Relaxed structures: Ga4Se3S

Biaxial strain was applied to Ga4Se3S in the (0001) plane. Positive strain is tensile. Indices refer to the conventional cell of the ordered crystal (P63mc). The atoms and the rest of the lattice relaxed, so that the only stress is the imposed one.

Ga4Se3S (P63mc), relaxed in r2SCAN+D3(BJ):
{"group": "P6_3mc", "cell": {"a": 3.712, "c": 31.908}, "sites": [["Ga", "2a", 0, 0, 0.072], ["Ga", "2a", 0, 0, 0.4957], ["Ga", "2b", "1/3", "2/3", 0.2423], ["Ga", "2b", "1/3", "2/3", 0.3184], ["S", "2b", "1/3", "2/3", 0.1035], ["Se", "2a", 0, 0, 0.2056], ["Se", "2a", 0, 0, 0.3552], ["Se", "2b", "1/3", "2/3", 0.959]]}

Ga4Se3S (P63mc), relaxed in rVV10:
{"group": "P6_3mc", "cell": {"a": 3.799, "c": 31.826}, "sites": [["Ga", "2a", 0, 0, 0.0727], ["Ga", "2a", 0, 0, 0.4948], ["Ga", "2b", "1/3", "2/3", 0.2416], ["Ga", "2b", "1/3", "2/3", 0.3194], ["S", "2b", "1/3", "2/3", 0.1048], ["Se", "2a", 0, 0, 0.2041], ["Se", "2a", 0, 0, 0.3571], ["Se", "2b", "1/3", "2/3", 0.9572]]}

Ga4Se3S (P63mc), relaxed in HSE06+D3(BJ):
{"group": "P6_3mc", "cell": {"a": 3.686, "c": 31.146}, "sites": [["Ga", "2a", 0, 0, 0.0727], ["Ga", "2a", 0, 0, 0.4946], ["Ga", "2b", "1/3", "2/3", 0.2417], ["Ga", "2b", "1/3", "2/3", 0.3196], ["S", "2b", "1/3", "2/3", 0.1051], ["Se", "2a", 0, 0, 0.2039], ["Se", "2a", 0, 0, 0.3574], ["Se", "2b", "1/3", "2/3", 0.9568]]}

Ga4Se3S (P63mc), -2.4% biaxial strain in the (0001) plane, relaxed in r2SCAN+D3(BJ):
{"group": "P6_3mc", "cell": {"a": 3.623, "c": 32.324}, "sites": [["Ga", "2a", 0, 0, 0.0715], ["Ga", "2a", 0, 0, 0.4963], ["Ga", "2b", "1/3", "2/3", 0.2428], ["Ga", "2b", "1/3", "2/3", 0.3178], ["S", "2b", "1/3", "2/3", 0.104], ["Se", "2a", 0, 0, 0.2053], ["Se", "2a", 0, 0, 0.3554], ["Se", "2b", "1/3", "2/3", 0.9588]]}

Ga4Se3S (P63mc), -2.4% biaxial strain in the (0001) plane, relaxed in rVV10:
{"group": "P6_3mc", "cell": {"a": 3.708, "c": 32.295}, "sites": [["Ga", "2a", 0, 0, 0.0722], ["Ga", "2a", 0, 0, 0.4955], ["Ga", "2b", "1/3", "2/3", 0.2422], ["Ga", "2b", "1/3", "2/3", 0.3187], ["S", "2b", "1/3", "2/3", 0.1051], ["Se", "2a", 0, 0, 0.2039], ["Se", "2a", 0, 0, 0.3571], ["Se", "2b", "1/3", "2/3", 0.9572]]}

Ga4Se3S (P63mc), -2.4% biaxial strain in the (0001) plane, relaxed in HSE06+D3(BJ):
{"group": "P6_3mc", "cell": {"a": 3.598, "c": 31.532}, "sites": [["Ga", "2a", 0, 0, 0.0723], ["Ga", "2a", 0, 0, 0.4952], ["Ga", "2b", "1/3", "2/3", 0.2421], ["Ga", "2b", "1/3", "2/3", 0.319], ["S", "2b", "1/3", "2/3", 0.1056], ["Se", "2a", 0, 0, 0.2035], ["Se", "2a", 0, 0, 0.3577], ["Se", "2b", "1/3", "2/3", 0.9565]]}

Ga4Se3S (P63mc), -1.2% biaxial strain in the (0001) plane, relaxed in r2SCAN+D3(BJ):
{"group": "P6_3mc", "cell": {"a": 3.667, "c": 32.119}, "sites": [["Ga", "2a", 0, 0, 0.0717], ["Ga", "2a", 0, 0, 0.496], ["Ga", "2b", "1/3", "2/3", 0.2426], ["Ga", "2b", "1/3", "2/3", 0.3181], ["S", "2b", "1/3", "2/3", 0.1038], ["Se", "2a", 0, 0, 0.2054], ["Se", "2a", 0, 0, 0.3553], ["Se", "2b", "1/3", "2/3", 0.9589]]}

Ga4Se3S (P63mc), -1.2% biaxial strain in the (0001) plane, relaxed in rVV10:
{"group": "P6_3mc", "cell": {"a": 3.754, "c": 32.064}, "sites": [["Ga", "2a", 0, 0, 0.0725], ["Ga", "2a", 0, 0, 0.4952], ["Ga", "2b", "1/3", "2/3", 0.2419], ["Ga", "2b", "1/3", "2/3", 0.319], ["S", "2b", "1/3", "2/3", 0.105], ["Se", "2a", 0, 0, 0.204], ["Se", "2a", 0, 0, 0.3571], ["Se", "2b", "1/3", "2/3", 0.9572]]}

Ga4Se3S (P63mc), -1.2% biaxial strain in the (0001) plane, relaxed in HSE06+D3(BJ):
{"group": "P6_3mc", "cell": {"a": 3.642, "c": 31.344}, "sites": [["Ga", "2a", 0, 0, 0.0725], ["Ga", "2a", 0, 0, 0.4949], ["Ga", "2b", "1/3", "2/3", 0.2419], ["Ga", "2b", "1/3", "2/3", 0.3193], ["S", "2b", "1/3", "2/3", 0.1053], ["Se", "2a", 0, 0, 0.2037], ["Se", "2a", 0, 0, 0.3575], ["Se", "2b", "1/3", "2/3", 0.9567]]}

Ga4Se3S (P63mc), +1.2% biaxial strain in the (0001) plane, relaxed in r2SCAN+D3(BJ):
{"group": "P6_3mc", "cell": {"a": 3.757, "c": 31.685}, "sites": [["Ga", "2a", 0, 0, 0.0723], ["Ga", "2a", 0, 0, 0.4954], ["Ga", "2b", "1/3", "2/3", 0.242], ["Ga", "2b", "1/3", "2/3", 0.3187], ["S", "2b", "1/3", "2/3", 0.1033], ["Se", "2a", 0, 0, 0.2057], ["Se", "2a", 0, 0, 0.3552], ["Se", "2b", "1/3", "2/3", 0.9591]]}

Ga4Se3S (P63mc), +1.2% biaxial strain in the (0001) plane, relaxed in rVV10:
{"group": "P6_3mc", "cell": {"a": 3.845, "c": 31.577}, "sites": [["Ga", "2a", 0, 0, 0.073], ["Ga", "2a", 0, 0, 0.4944], ["Ga", "2b", "1/3", "2/3", 0.2414], ["Ga", "2b", "1/3", "2/3", 0.3198], ["S", "2b", "1/3", "2/3", 0.1046], ["Se", "2a", 0, 0, 0.2042], ["Se", "2a", 0, 0, 0.3572], ["Se", "2b", "1/3", "2/3", 0.9571]]}

Ga4Se3S (P63mc), +1.2% biaxial strain in the (0001) plane, relaxed in HSE06+D3(BJ):
{"group": "P6_3mc", "cell": {"a": 3.731, "c": 30.934}, "sites": [["Ga", "2a", 0, 0, 0.073], ["Ga", "2a", 0, 0, 0.4943], ["Ga", "2b", "1/3", "2/3", 0.2414], ["Ga", "2b", "1/3", "2/3", 0.3199], ["S", "2b", "1/3", "2/3", 0.1048], ["Se", "2a", 0, 0, 0.2041], ["Se", "2a", 0, 0, 0.3573], ["Se", "2b", "1/3", "2/3", 0.957]]}

Ga4Se3S (P63mc), +2.4% biaxial strain in the (0001) plane, relaxed in r2SCAN+D3(BJ):
{"group": "P6_3mc", "cell": {"a": 3.801, "c": 31.455}, "sites": [["Ga", "2a", 0, 0, 0.0726], ["Ga", "2a", 0, 0, 0.4951], ["Ga", "2b", "1/3", "2/3", 0.2418], ["Ga", "2b", "1/3", "2/3", 0.3191], ["S", "2b", "1/3", "2/3", 0.1032], ["Se", "2a", 0, 0, 0.2058], ["Se", "2a", 0, 0, 0.3551], ["Se", "2b", "1/3", "2/3", 0.9592]]}

Ga4Se3S (P63mc), +2.4% biaxial strain in the (0001) plane, relaxed in rVV10:
{"group": "P6_3mc", "cell": {"a": 3.89, "c": 31.302}, "sites": [["Ga", "2a", 0, 0, 0.0734], ["Ga", "2a", 0, 0, 0.494], ["Ga", "2b", "1/3", "2/3", 0.2411], ["Ga", "2b", "1/3", "2/3", 0.3203], ["S", "2b", "1/3", "2/3", 0.1045], ["Se", "2a", 0, 0, 0.2042], ["Se", "2a", 0, 0, 0.3573], ["Se", "2b", "1/3", "2/3", 0.9571]]}

Ga4Se3S (P63mc), +2.4% biaxial strain in the (0001) plane, relaxed in HSE06+D3(BJ):
{"group": "P6_3mc", "cell": {"a": 3.775, "c": 30.72}, "sites": [["Ga", "2a", 0, 0, 0.0733], ["Ga", "2a", 0, 0, 0.494], ["Ga", "2b", "1/3", "2/3", 0.2411], ["Ga", "2b", "1/3", "2/3", 0.3203], ["S", "2b", "1/3", "2/3", 0.1046], ["Se", "2a", 0, 0, 0.2043], ["Se", "2a", 0, 0, 0.3572], ["Se", "2b", "1/3", "2/3", 0.9571]]}

Ga4Se3S (P63mc), +2.4% biaxial strain in the (0001) plane, other dimensions held, relaxed in r2SCAN+D3(BJ):
{"group": "P6_3mc", "cell": {"a": 3.801, "c": 31.906}, "sites": [["Ga", "2a", 0, 0, 0.0721], ["Ga", "2a", 0, 0, 0.4956], ["Ga", "2b", "1/3", "2/3", 0.2422], ["Ga", "2b", "1/3", "2/3", 0.3186], ["S", "2b", "1/3", "2/3", 0.1024], ["Se", "2a", 0, 0, 0.2067], ["Se", "2a", 0, 0, 0.3542], ["Se", "2b", "1/3", "2/3", 0.96]]}

Ga4Se3S (P63mc), +2.4% biaxial strain in the (0001) plane, other dimensions held, relaxed in rVV10:
{"group": "P6_3mc", "cell": {"a": 3.89, "c": 31.826}, "sites": [["Ga", "2a", 0, 0, 0.0728], ["Ga", "2a", 0, 0, 0.4945], ["Ga", "2b", "1/3", "2/3", 0.2416], ["Ga", "2b", "1/3", "2/3", 0.3198], ["S", "2b", "1/3", "2/3", 0.1036], ["Se", "2a", 0, 0, 0.2052], ["Se", "2a", 0, 0, 0.3564], ["Se", "2b", "1/3", "2/3", 0.958]]}

Ga4Se3S (P63mc), +2.4% biaxial strain in the (0001) plane, other dimensions held, relaxed in HSE06+D3(BJ):
{"group": "P6_3mc", "cell": {"a": 3.775, "c": 31.147}, "sites": [["Ga", "2a", 0, 0, 0.0728], ["Ga", "2a", 0, 0, 0.4944], ["Ga", "2b", "1/3", "2/3", 0.2416], ["Ga", "2b", "1/3", "2/3", 0.3198], ["S", "2b", "1/3", "2/3", 0.1039], ["Se", "2a", 0, 0, 0.2051], ["Se", "2a", 0, 0, 0.3564], ["Se", "2b", "1/3", "2/3", 0.9579]]}
